Relaxed surfaces of ZrVCo (Amm2)

Miller indices refer to the conventional cell with roughly a = 8.1 Å, b = 5.1 Å, c = 8.8 Å. A slab's termination, or an adsorbate's site, needn't be the most stable one. Unless it was free, the lattice is the bulk crystal's, which may come from another functional.

A (011) slab (16 Co, 16 V and 16 Zr atoms, net moment 4.1 μB), relaxed in r2SCAN with the first 24 atoms held:
48
Lattice="5.075 0 0 0 8.0062 0 0 0 31.2973" pbc="T T F"
V 5.025 0 11.924
Zr 2.529 1.572 11.973
Zr 2.529 6.434 11.973
Co 1.301 4.003 12.705
Co 3.769 4.003 12.695
V 0.016 2.111 13.461
V 0.016 5.895 13.461
Co 1.234 0 14.169
V 3.729 0 14.17
Zr 2.546 2.579 14.931
Co 0.001 4.003 14.949
Zr 2.546 5.428 14.931
V 2.48 0 16.349
Zr 5.06 1.572 16.397
Zr 5.06 6.434 16.397
Co 1.225 4.003 17.12
Co 3.832 4.003 17.129
V 2.546 2.111 17.885
V 2.546 5.895 17.885
V 1.185 0 18.594
Co 3.765 0 18.594
Zr 0.002 2.579 19.355
Co 2.531 4.003 19.373
Zr 0.002 5.428 19.355
V 2.467 0 7.429
Zr 0.009 1.71 7.532
Zr 0.009 6.296 7.532
Co 1.336 4.003 8.287
Co 3.891 4.003 8.323
V 2.585 2.056 9.006
V 2.585 5.95 9.006
V 1.169 0 9.632
Co 3.8 0 9.7
Zr 0.025 2.566 10.499
Co 2.542 4.003 10.535
Zr 0.025 5.44 10.499
V 5.019 0 20.76
Zr 2.519 1.569 20.827
Zr 2.519 6.437 20.827
Co 1.301 4.003 21.577
Co 3.699 4.003 21.588
V 5.031 2.147 22.304
V 5.031 5.86 22.304
Co 1.398 0 22.817
V 3.883 0 23.047
Co 5.065 4.003 23.738
Zr 2.41 2.451 23.753
Zr 2.41 5.556 23.753

A (001) slab (24 Co, 24 V and 24 Zr atoms), relaxed in r2SCAN with the first 24 atoms held:
72
Lattice="8.0062 0 0 0 10.2077 0 0 0 26.7632" pbc="T T F"
Co 4.003 2.54 11.899
Co 4.003 7.644 11.899
Zr 2.579 5.088 11.954
Zr 5.428 5.088 11.954
Zr 2.579 10.192 11.954
Zr 5.428 10.192 11.954
V 0 1.246 12.603
V 0 3.839 12.6
V 0 6.35 12.603
V 0 8.942 12.6
V 2.111 2.545 13.426
V 5.895 2.545 13.426
V 2.111 7.649 13.426
V 5.895 7.649 13.426
Co 4.003 1.249 14.164
Co 4.003 3.842 14.156
Co 4.003 6.352 14.164
Co 4.003 8.946 14.156
Co 0 2.552 14.836
Co 0 7.655 14.836
Zr 1.572 0.002 14.864
Zr 6.434 0.002 14.864
Zr 1.572 5.106 14.864
Zr 6.434 5.106 14.864
Zr 2.519 2.513 7.511
Zr 5.487 2.513 7.511
Zr 2.519 7.617 7.511
Zr 5.487 7.617 7.511
Co 4.003 5.071 7.624
Co 4.003 10.175 7.624
V 0 1.273 8.153
V 0 3.774 8.155
V 0 6.377 8.153
V 0 8.878 8.155
V 2.093 5.076 9.017
V 5.913 5.076 9.017
V 2.093 10.18 9.017
V 5.913 10.18 9.017
Co 4.003 1.313 9.724
Co 4.003 3.742 9.736
Co 4.003 6.417 9.724
Co 4.003 8.846 9.736
Zr 1.565 2.53 10.428
Zr 6.441 2.53 10.428
Co 0 5.082 10.447
Zr 1.565 7.634 10.428
Zr 6.441 7.634 10.428
Co 0 10.185 10.447
Co 4.003 5.081 16.27
Co 4.003 10.185 16.27
Zr 2.553 2.543 16.355
Zr 5.453 2.543 16.355
Zr 2.553 7.647 16.355
Zr 5.453 7.647 16.355
V 0 1.32 17.081
V 0 3.766 17.068
V 0 6.424 17.081
V 0 8.87 17.068
V 2.131 5.09 17.881
V 5.875 5.09 17.881
V 2.131 10.194 17.881
V 5.875 10.194 17.881
Co 4.003 1.312 18.44
Co 4.003 3.753 18.444
Co 4.003 6.416 18.44
Co 4.003 8.857 18.444
Co 0 5.089 19.106
Co 0 10.193 19.106
Zr 1.581 2.538 19.256
Zr 6.425 2.538 19.256
Zr 1.581 7.642 19.256
Zr 6.425 7.642 19.256

A (100) slab (16 Co, 16 V and 16 Zr atoms), relaxed in r2SCAN with the first 16 atoms held:
48
Lattice="5.075 0 0 0.0141 8.8486 0 0 0 29.5878" pbc="T T F"
Zr 2.544 4.423 13.075
Zr 5.088 8.847 13.075
V 0.03 2.935 13.614
V 2.574 7.359 13.614
Zr 2.56 1.465 14.082
Zr 0.03 5.889 14.082
Co 0.015 1.447 15.506
Co 1.315 3.691 15.506
Co 3.783 3.7 15.506
Co 2.56 5.871 15.506
Co 1.253 8.125 15.506
Co 3.86 8.115 15.506
Zr 2.56 1.465 16.931
Zr 0.03 5.889 16.931
V 0.03 2.935 17.398
V 2.574 7.359 17.398
Co 1.334 3.738 7.623
Co 3.9 3.743 7.604
Co 1.37 8.168 7.604
Co 3.878 8.162 7.623
Co 0.068 1.464 7.675
Co 2.612 5.889 7.675
Zr 2.607 1.457 8.672
Zr 0.077 5.881 8.672
V 0.079 2.929 9.438
V 2.624 7.353 9.438
Zr 2.584 4.408 9.91
Zr 0.053 8.833 9.91
V 2.502 0.049 11.501
Co 1.264 2.223 11.503
V 3.724 2.217 11.492
V 5.047 4.473 11.501
V 1.193 6.642 11.492
Co 3.808 6.647 11.503
Zr 2.544 4.422 17.944
Zr 0.014 8.847 17.944
V 2.498 0.053 19.521
Co 1.255 2.215 19.486
V 3.746 2.227 19.536
V 5.043 4.477 19.521
Co 3.799 6.639 19.486
V 1.216 6.651 19.536
Zr 5.057 0.012 21.01
Zr 2.526 4.437 21.01
V 0.013 2.93 21.642
V 2.558 7.355 21.642
Zr 2.57 1.422 22.087
Zr 0.039 5.846 22.087

A (111) slab (24 Co, 24 V and 24 Zr atoms), relaxed in r2SCAN with the first 24 atoms held:
72
Lattice="9.4792 0 0 -2.7095 9.827 0 0 0 25.9939" pbc="T T F"
Zr 4.576 3.935 11.36
Zr 3.221 8.848 11.36
V 8.144 0.874 11.936
Co 7.456 3.367 11.936
V 6.789 5.788 11.936
Co 6.101 8.281 11.936
V 0.412 2.773 12.335
V -0.943 7.687 12.335
Co 2.718 2.039 12.575
Co 2.018 4.548 12.589
Co 1.363 6.953 12.575
Co 0.663 9.462 12.589
Zr 5.435 1.5 13.119
Zr 4.08 6.413 13.119
Zr 0.807 0.222 13.846
V 6.12 4.285 13.833
Zr -0.548 5.136 13.846
V 4.766 9.198 13.833
V 3.609 3.654 14.16
V 2.254 8.568 14.16
Zr 8.09 2.232 14.634
Co 1.322 3.006 14.554
Zr 6.736 7.145 14.634
Co -0.033 7.919 14.554
Zr 6.925 1.944 7.647
Zr 5.57 6.858 7.647
V -0.117 3.907 8.06
V -1.472 8.821 8.06
Co 0.634 1.421 8.25
Co -0.721 6.334 8.25
V 3.229 0.995 8.395
V 1.875 5.909 8.395
Co 5.462 0.166 8.861
Co 4.777 2.734 8.878
Co 4.107 5.079 8.861
Co 3.422 7.647 8.878
Zr 6.798 4.547 9.251
Zr 5.443 9.461 9.251
V -0.66 2.429 9.889
Zr 2.142 3.286 9.854
V -2.015 7.343 9.889
Zr 0.787 8.199 9.854
V 6.345 1.795 10.365
V 4.99 6.709 10.365
Zr 1.335 0.363 10.732
Co 4 1.154 10.699
Zr -0.019 5.277 10.732
Co 2.645 6.067 10.699
Zr 3.225 0.895 15.278
Zr 1.871 5.809 15.278
Co 6.093 0.276 15.816
V 5.451 2.623 15.85
Co 4.738 5.189 15.816
V 4.096 7.536 15.85
V 7.11 4.63 16.148
V 5.755 9.544 16.148
Co 0.639 1.504 16.418
Co -0.004 3.935 16.414
Co -0.715 6.418 16.418
Co -1.359 8.849 16.414
Zr 2.659 3.373 16.995
Zr 1.304 8.286 16.995
Zr 7.873 2.218 17.747
Zr 6.518 7.131 17.747
V 4.716 1.369 17.806
V 3.361 6.282 17.806
V 2.084 0.589 18.01
V 0.729 5.502 18.01
Co 7.784 4.815 18.19
Co 6.429 9.728 18.19
Zr 5.333 4.186 18.391
Zr 3.978 9.099 18.391

A (213) slab (24 Co, 24 V and 24 Zr atoms, net moment 1.1 μB), relaxed in r2SCAN with the first 24 atoms held:
72
Lattice="8.8486 0 0 -0.0081 9.4792 0 0 0 27.0898" pbc="T T F"
Zr 4.422 0.03 11.847
Zr 2.951 4.906 11.786
V 6.617 2.002 12.022
V 5.905 4.513 12.04
Co 2.192 2.025 12.058
Co 0.714 6.762 12.053
Co 5.148 6.799 12.112
V 1.477 9.068 12.158
Zr 8.842 4.044 12.307
Zr 7.372 8.671 12.404
V 4.369 2.694 13.113
Co 2.965 7.463 13.16
Zr 7.372 6.264 13.93
Zr 8.842 1.389 13.99
V 2.189 3.361 14.165
Co 6.612 3.384 14.201
V 1.477 5.872 14.184
Co 5.134 8.12 14.197
V 5.905 0.948 14.301
Co 0.719 8.158 14.256
Zr 2.951 0.55 14.547
Zr 4.414 5.403 14.45
V 8.79 4.052 15.256
Co 7.386 8.822 15.303
Zr 2.984 2.506 7.482
Zr 4.373 6.719 7.575
V 6.624 8.697 7.723
V 5.954 1.848 7.782
Co 0.69 3.926 7.879
V 1.443 6.321 7.876
Zr 0.113 1.297 7.996
Co 5.164 4.115 7.956
Zr 7.282 5.91 8.045
Co 2.036 8.721 8.067
V 4.355 0.018 8.697
Co 2.964 4.761 8.856
Zr 7.433 3.563 9.675
Zr 8.789 8.136 9.729
V 2.203 0.678 9.847
Co 6.668 0.703 9.909
V 1.495 3.152 9.891
Co 5.134 5.452 9.937
V 5.878 7.735 9.914
Co 0.711 5.447 9.981
Zr 4.429 2.675 10.161
Zr 2.936 7.304 10.247
V 8.815 1.335 10.97
Co 7.375 6.109 10.988
Zr 4.402 2.757 16.146
Zr 2.948 7.611 16.123
V 6.616 4.718 16.337
V 5.866 7.23 16.343
Co 0.715 9.468 16.314
V 1.494 2.328 16.432
Co 2.191 4.723 16.376
Co 5.134 9.467 16.364
Zr 0.008 6.771 16.608
Zr 7.387 1.909 16.658
V 4.254 5.373 17.405
Co 2.972 0.679 17.461
Zr 7.345 8.945 18.223
Zr 0.05 4.098 18.262
Co 5.135 1.351 18.407
Co 0.675 1.459 18.418
Co 6.617 6.246 18.356
V 1.429 8.633 18.457
V 2.169 6.138 18.591
V 5.853 3.859 18.697
Zr 4.396 8.197 18.782
Zr 2.989 2.829 18.925
Co 7.295 1.876 19.222
V 8.598 6.713 19.524

A (102) slab (24 Co, 24 V and 24 Zr atoms, net moment 1.3 μB), relaxed in r2SCAN with the first 28 atoms held:
72
Lattice="9.4792 0 0 2.7246 9.8373 0 0 0 26.6533" pbc="T T F"
Zr 6.797 3.415 11.356
Co 4.08 4.176 11.442
Zr 8.16 8.334 11.356
Co 5.443 9.095 11.442
V 1.775 4.82 11.869
V 3.137 9.738 11.869
Co 7.456 0.582 12.088
Co 8.818 5.501 12.088
Zr 4.576 1.387 12.176
Zr 5.938 6.305 12.176
Zr 9.453 2.68 12.87
Zr 10.815 7.599 12.87
Co 2.018 0.802 13.42
Co 2.684 3.223 13.427
Co 3.381 5.721 13.42
Co 4.047 8.141 13.427
V 4.971 3.934 13.692
V 6.333 8.853 13.692
V 6.789 2.083 13.987
V 7.483 4.581 13.984
V 8.151 7.002 13.987
V 8.845 9.5 13.984
Zr 8.931 0.18 14.66
Zr 10.294 5.099 14.66
Zr 4.08 1.543 15.211
Zr 5.443 6.461 15.211
Co 1.363 2.303 15.298
Co 2.725 7.222 15.298
Zr 8.241 0.378 7.602
Co 5.699 1.072 7.748
V 3.29 1.756 8.042
V 4.789 6.622 8.07
Zr 6.974 3.303 8.301
Zr 8.382 8.361 8.287
Co 0.81 2.137 8.447
Co 2.296 7.588 8.431
Zr 2.741 4.534 8.976
Zr 4.176 9.431 9.009
Co 4.091 0.172 9.597
Co 4.753 2.688 9.582
Co 5.37 5.076 9.604
Co 6.118 7.612 9.62
V 7.623 5.822 9.749
V 6.402 0.88 9.882
V 9.49 3.99 10.033
V 8.867 1.551 10.102
V 10.128 6.417 10.061
V 10.866 8.833 10.088
Zr 2.208 2.052 10.78
Zr 3.532 6.959 10.771
V 8.514 2.956 15.679
V 9.878 7.858 15.693
Co 6.141 3.621 15.984
Co 7.478 8.535 15.957
Zr 3.286 4.409 16.145
Zr 4.611 9.355 16.089
Zr 6.678 0.805 16.667
Zr 8.106 5.711 16.727
Co 10.15 3.859 17.128
Co 10.782 6.213 17.138
Co 9.418 1.379 17.21
Co 11.431 8.756 17.232
V 2.242 2.1 17.611
V 3.595 6.944 17.596
V 5.656 5.127 17.816
V 6.171 7.682 17.843
V 4.027 0.181 18.015
V 4.87 2.608 17.974
Zr 8.072 3.073 18.507
Zr 9.252 8.038 18.464
Co 7.725 0.508 18.914
Zr 3.618 9.641 18.933

A (211) slab (16 Co, 16 V and 16 Zr atoms, net moment 4.8 μB), relaxed in r2SCAN with the first 18 atoms held:
48
Lattice="5.075 0 0 0.0141 11.933 0 0 0 26.636" pbc="T T F"
Zr 2.544 7.596 11.106
Co 0.015 3.759 11.299
V 0.03 6.132 11.704
V 2.56 0.312 11.866
V 5.039 8.687 12.238
Zr 2.56 4.728 12.344
Co 1.239 2.149 12.756
Co 3.846 2.142 12.762
Zr 0.03 11.468 13.199
Zr 2.544 9.706 13.437
Co 1.248 7.022 13.745
V 3.743 7.022 13.745
Zr 5.074 4.316 14.074
Co 2.545 0.478 14.268
V 2.56 2.851 14.672
V 0.03 8.964 14.834
V 2.494 5.406 15.207
Zr 0.016 1.447 15.312
Zr 2.572 4.819 7.737
V 3.764 1.848 7.823
Co 1.244 1.811 8.106
Zr 5.034 10.902 8.176
Co 2.569 7.122 8.608
V 2.56 9.407 8.668
V 0.006 3.674 8.912
V 2.463 0.039 9.217
Zr 0.03 7.706 9.163
Co 1.311 5.389 9.864
Co 3.81 5.409 9.875
Zr 2.546 2.854 10.187
Zr 5.052 1.056 10.451
V 1.184 10.274 10.721
Co 3.795 10.301 10.759
Co 1.331 10.807 15.752
Co 3.762 10.814 15.752
Zr 2.572 8.229 16.167
Zr 0.019 6.425 16.374
Co 3.813 3.737 16.651
V 1.218 3.747 16.772
Zr 2.483 1.025 17.091
Co 0.022 9.191 17.273
V 5.083 11.417 17.587
V 2.674 5.569 17.795
V 4.884 2.216 18.141
Zr 2.577 10.006 18.421
Co 1.292 7.511 18.486
Co 3.865 7.485 18.502
Zr 0.216 5.273 19.167

A (101) slab (32 Co, 32 V and 32 Zr atoms), relaxed in r2SCAN with the first 36 atoms held:
96
Lattice="10.2077 0 0 -5.0603 11.896 0 0 0 26.5854" pbc="T T F"
Zr 0.027 8.008 11.314
Zr 5.131 8.008 11.314
Co -2.509 11.875 11.347
Co 2.595 11.875 11.347
V 0.015 3.611 11.798
V 5.118 3.611 11.798
V -2.516 9.412 11.959
V 2.588 9.412 11.959
Co -2.52 7.009 12.331
Co 2.584 7.009 12.331
Zr 0.046 10.838 12.528
Zr 5.149 10.838 12.528
V 1.308 1.579 12.803
V 3.82 1.582 12.805
V 6.412 1.579 12.803
V 8.923 1.582 12.805
Zr 2.576 4.312 13.164
Zr 7.68 4.312 13.164
Zr 0.027 6.091 13.422
Zr 5.131 6.091 13.422
Co -1.218 8.678 13.85
Co 3.886 8.678 13.85
Co 1.292 8.684 13.856
Co 6.396 8.684 13.856
Co 0.021 3.233 14.308
Co 5.125 3.233 14.308
Zr -2.503 11.262 14.275
Zr 2.601 11.262 14.275
V -2.516 6.865 14.759
V 2.588 6.865 14.759
V 0.015 0.77 14.92
V 5.118 0.77 14.92
Co 0.054 10.263 15.292
Co 5.157 10.263 15.292
Zr 2.576 2.196 15.489
Zr 7.68 2.196 15.489
Zr -0.027 11.509 7.582
Zr 5.076 11.509 7.582
Co 3.883 2.099 8.102
Co 8.987 2.099 8.102
Co 1.262 2.192 8.119
Co 6.366 2.192 8.119
Zr 2.641 4.671 8.243
Zr 7.744 4.671 8.243
Co 0.132 8.497 8.746
Co 5.236 8.497 8.746
V 2.501 0.351 8.841
V 7.605 0.351 8.841
V 0.076 6.044 9.01
V 5.18 6.044 9.01
Co 0.067 3.757 9.339
Co 5.17 3.757 9.339
Zr -2.497 7.572 9.499
Zr 2.607 7.572 9.499
V -3.83 10.23 9.787
V 1.274 10.23 9.787
V -1.247 10.251 9.822
V 3.857 10.251 9.822
Zr -0.011 1.04 10.231
Zr 5.092 1.04 10.231
Zr 2.568 2.903 10.468
Zr 7.672 2.903 10.468
Co -1.278 5.451 10.864
Co 1.346 5.453 10.856
Co 3.826 5.451 10.864
Co 6.45 5.453 10.856
V -1.214 4.814 15.828
V 1.273 4.812 15.839
V 3.89 4.814 15.828
V 6.377 4.812 15.839
Zr 0.041 7.545 16.14
Zr 5.145 7.545 16.14
Zr -2.506 9.336 16.422
Zr 2.598 9.336 16.422
Co 1.3 0.005 16.75
Co 3.828 0.002 16.744
Co 6.404 0.005 16.75
Co 8.932 0.002 16.744
Co -2.517 6.518 17.277
Co 2.587 6.518 17.277
Zr 0.021 2.35 17.462
Zr 5.124 2.35 17.462
V 0.051 10.131 17.646
V 5.155 10.131 17.646
Co 2.57 1.742 17.995
Co 7.674 1.742 17.995
V 2.578 4.082 17.993
V 7.682 4.082 17.993
Zr 0.026 5.527 18.448
Zr 5.129 5.527 18.448
V -1.226 8.156 18.711
V 1.304 8.152 18.716
V 3.878 8.156 18.711
V 6.408 8.152 18.716
Zr -2.487 11.299 18.864
Zr 2.617 11.299 18.864
